Relaxed structures from a DFT study of these cases:
- solid Mo(dmamp)2(NtBu)2; molecular crystal, 2 formula units per primitive cell, hypothetical packing copied from the W analogue
- gaseous Mo(dmamp)2(NtBu)2; 2 formula units per primitive cell, hypothetical packing copied from the W analogue

They can include metastable forms, forms that only their symmetry keeps from distorting, and reference structures, such as a clean host or a free molecule. Many lattices were held, and may come from another functional.

The crystal (MoC20H46N4O2), relaxed in rev-vdW-DF2 with the lattice free:
{"group": "P-1", "cell": {"a": 9.275, "b": 10.129, "c": 14.124, "alpha": 80.53, "beta": 72.86, "gamma": 85.3}, "sites": [["C", "2i", 0.027, 0.0249, 0.1457], ["C", "2i", 0.0481, 0.9516, 0.7464], ["C", "2i", 0.0616, 0.5795, 0.6361], ["C", "2i", 0.0633, 0.0122, 0.3174], ["C", "2i", 0.0763, 0.4489, 0.189], ["C", "2i", 0.0843, 0.7993, 0.4228], ["C", "2i", 0.1203, 0.307, 0.9349], ["C", "2i", 0.1483, 0.4106, 0.7511], ["C", "2i", 0.1896, 0.0331, 0.6986], ["C", "2i", 0.2166, 0.3915, 0.841], ["C", "2i", 0.2767, 0.8555, 0.268], ["C", "2i", 0.3104, 0.7138, 0.0213], ["C", "2i", 0.3483, 0.3956, 0.3872], ["C", "2i", 0.3623, 0.9493, 0.9302], ["C", "2i", 0.3746, 0.3259, 0.8084], ["C", "2i", 0.3868, 0.7996, 0.9209], ["C", "2i", 0.4268, 0.1513, 0.3973], ["C", "2i", 0.4433, 0.2384, 0.1102], ["C", "2i", 0.4685, 0.2905, 0.409], ["C", "2i", 0.4769, 0.2879, 0.5165], ["H", "2i", 0.0046, 0.0347, 0.3936], ["H", "2i", 0.0082, 0.3543, 0.9637], ["H", "2i", 0.0088, 0.4926, 0.3799], ["H", "2i", 0.0093, 0.6806, 0.6287], ["H", "2i", 0.0377, 0.1933, 0.5393], ["H", "2i", 0.0505, 0.9419, 0.9002], ["H", "2i", 0.0576, 0.9179, 0.1424], ["H", "2i", 0.0675, 0.4701, 0.1121], ["H", "2i", 0.068, 0.3314, 0.7588], ["H", "2i", 0.1059, 0.2063, 0.9197], ["H", "2i", 0.1172, 0.6924, 0.4202], ["H", "2i", 0.1254, 0.3473, 0.2011], ["H", "2i", 0.13, 0.083, 0.1136], ["H", "2i", 0.1457, 0.8371, 0.4696], ["H", "2i", 0.1502, 0.5227, 0.1993], ["H", "2i", 0.1585, 0.1408, 0.6924], ["H", "2i", 0.1588, 0.0806, 0.2865], ["H", "2i", 0.1751, 0.5796, 0.5827], ["H", "2i", 0.1771, 0.2956, 0.9943], ["H", "2i", 0.1907, 0.7447, 0.0482], ["H", "2i", 0.2366, 0.3726, 0.4406], ["H", "2i", 0.2405, 0.4047, 0.6817], ["H", "2i", 0.2416, 0.9787, 0.9468], ["H", "2i", 0.2455, 0.0081, 0.6229], ["H", "2i", 0.2701, 0.0107, 0.7433], ["H", "2i", 0.2991, 0.906, 0.1902], ["H", "2i", 0.3073, 0.7483, 0.2664], ["H", "2i", 0.3116, 0.1276, 0.4452], ["H", "2i", 0.3173, 0.6076, 0.0113], ["H", "2i", 0.3407, 0.3969, 0.3106], ["H", "2i", 0.3524, 0.8973, 0.3035], ["H", "2i", 0.3661, 0.7249, 0.0784], ["H", "2i", 0.3689, 0.2574, 0.5715], ["H", "2i", 0.3705, 0.2299, 0.782], ["H", "2i", 0.3772, 0.4964, 0.394], ["H", "2i", 0.3849, 0.1796, 0.1822], ["H", "2i", 0.3914, 0.2191, 0.0531], ["H", "2i", 0.4026, 0.9709, 0.9919], ["H", "2i", 0.4237, 0.307, 0.8717], ["H", "2i", 0.4237, 0.0111, 0.8604], ["H", "2i", 0.4264, 0.3457, 0.1177], ["H", "2i", 0.4319, 0.148, 0.319], ["H", "2i", 0.4335, 0.784, 0.4689], ["H", "2i", 0.4478, 0.3931, 0.7468], ["H", "2i", 0.4939, 0.9265, 0.5811], ["H", "2i", 0.4974, 0.6124, 0.4723], ["Mo", "2i", 0.2426, 0.689, 0.7737], ["N", "2i", 0.0749, 0.5443, 0.7386], ["N", "2i", 0.1177, 0.8717, 0.3215], ["N", "2i", 0.3191, 0.7707, 0.8473], ["N", "2i", 0.3846, 0.6744, 0.6596], ["O", "2i", 0.0826, 0.8114, 0.7446], ["O", "2i", 0.2296, 0.5196, 0.8669]]}

A free molecule (20 C, 46 H, 1 Mo, 4 N and 2 O atoms), relaxed in rev-vdW-DF2:
73
pbc="F F F"
H -5.433 2.467 3.161
H -4.447 1.403 4.215
H -4.903 0.876 2.563
H -3.885 4.279 3.311
H -2.757 3.376 4.372
H -2.19 4.057 2.813
H -0.754 1.864 -3.452
H -2.363 1.286 -2.94
H -1.827 1.05 -4.626
H 0.787 -1.562 -3.806
H 1.081 0.185 -4.027
H 0.006 -0.686 -5.16
H -1.506 -2.385 -3.06
H -2.284 -1.485 -4.399
H -2.808 -1.216 -2.711
H 1.299 2.918 -1.072
H 1.434 1.874 -2.51
H 2.695 3.1 -2.177
H 3.261 0.063 -2.598
H 4.373 -0.13 -1.215
H 4.496 1.313 -2.258
H 2.829 2.552 0.918
H 4.245 2.795 -0.149
H 4.114 1.314 0.843
H -1.242 2.245 -0.796
H -0.603 2.842 0.761
H -2.301 3.192 0.297
H -3.427 -0.42 0.702
H -2.846 0.285 -0.83
H -3.988 1.208 0.196
H 2.763 -3.772 -1.801
H 3.833 -3.744 -0.368
H 3.298 -2.209 -1.117
H 0.944 -5.051 -0.734
H 0.365 -4.665 0.905
H 2.026 -5.269 0.67
H -2.53 0.453 2.897
H -1.39 1.812 2.909
H 0.725 0.077 3.042
H 2.367 -0.055 2.354
H 1.88 -1.125 3.724
H 0.223 -2.965 3.235
H -0.564 -2.961 1.617
H -0.847 -1.604 2.733
H 2.375 -3.227 2.159
H 3 -1.851 1.201
N -0.431 -0.287 -1.836
N 1.88 0.376 -0.303
O -0.859 0.215 1.005
O 0.729 -2.453 -0.622
N -3.414 2.362 2.594
C -4.602 1.746 3.164
C -3.041 3.571 3.31
C -1.494 1.059 -3.576
C 0.325 -0.611 -4.108
C -1.939 -1.418 -3.355
C 2.007 2.373 -1.715
C 3.792 0.601 -1.798
C 3.542 2.045 0.25
C -1.497 2.44 0.255
C -3.13 0.519 0.206
C 2.992 -3.235 -0.868
C 1.238 -4.631 0.239
C -2.302 1.425 2.419
C -0.885 -0.303 -3.204
C 2.791 1.338 -0.893
C -1.946 1.149 0.938
C 1.754 -3.2 0.034
C 1.538 -0.62 2.798
C -0.102 -2.331 2.387
C 2.12 -2.49 1.369
N 1.039 -1.595 1.815
Mo 0.369 -0.547 -0.297

A free molecule (20 C, 46 H, 1 Mo, 4 N and 2 O atoms), relaxed in rev-vdW-DF2:
73
pbc="F F F"
H -4.645 -2.384 3.511
H -3.725 -1.307 4.608
H -3.257 -3.031 4.428
H -3.42 0.187 2.578
H -2.652 -0.524 1.123
H -4.305 -1.03 1.602
H 0.79 -2.475 -3.119
H 0.769 -3.595 -1.731
H 2.084 -3.692 -2.936
H 2.525 -0.624 -3.248
H 3.86 -1.799 -3.038
H 3.695 -0.4 -1.925
H 3.733 -2.038 0.032
H 3.835 -3.427 -1.091
H 2.53 -3.356 0.124
H -2.895 -0.943 -1.459
H -1.493 -1.743 -2.218
H -2.865 -1.196 -3.23
H 0.14 -0.36 -3.643
H -0.175 1.373 -3.913
H -1.233 0.149 -4.671
H -2.145 2.502 -2.775
H -3.284 1.536 -1.795
H -3.245 1.341 -3.572
H 0.246 -2.923 0.435
H -1.52 -2.734 0.655
H -0.602 -3.795 1.749
H 1.204 -0.99 3.527
H 1.857 -1.723 2.034
H 1.169 -2.766 3.312
H 1.659 4.408 -2.115
H 1.007 2.783 -2.485
H 2.775 3.06 -2.484
H 4.016 3.206 -0.339
H 3.166 3.357 1.218
H 3.078 4.682 0.027
H -1.16 -2.397 3.949
H -1.288 -0.629 3.737
H -1.726 1.692 2.007
H -1.945 2.488 0.423
H -1.555 3.478 1.881
H 0.36 1.493 2.982
H 0.76 3.246 2.864
H 1.848 2.007 2.144
H 0.649 4.329 0.702
H -0.229 3.485 -0.608
N 1.395 -1.088 -0.863
N -0.783 0.702 -1.339
O -0.336 -0.425 1.398
O 2.022 1.524 -0.408
N -2.761 -1.842 2.764
C -3.635 -2.153 3.884
C -3.308 -0.747 1.974
C 1.422 -3.002 -2.389
C 3.143 -1.153 -2.507
C 3.143 -2.753 -0.563
C -2.248 -0.953 -2.35
C -0.653 0.392 -3.766
C -2.626 1.516 -2.678
C -0.56 -2.855 1.176
C 1.063 -1.8 2.793
C 1.827 3.326 -1.992
C 3.105 3.587 0.145
C -1.393 -1.611 3.211
C 2.256 -1.999 -1.572
C -1.562 0.414 -2.527
C -0.306 -1.675 2.113
C 1.878 2.94 -0.51
C -1.381 2.512 1.366
C 0.801 2.268 2.342
C 0.542 3.362 0.168
N 0.048 2.315 1.078
Mo 0.51 0.277 -0.206
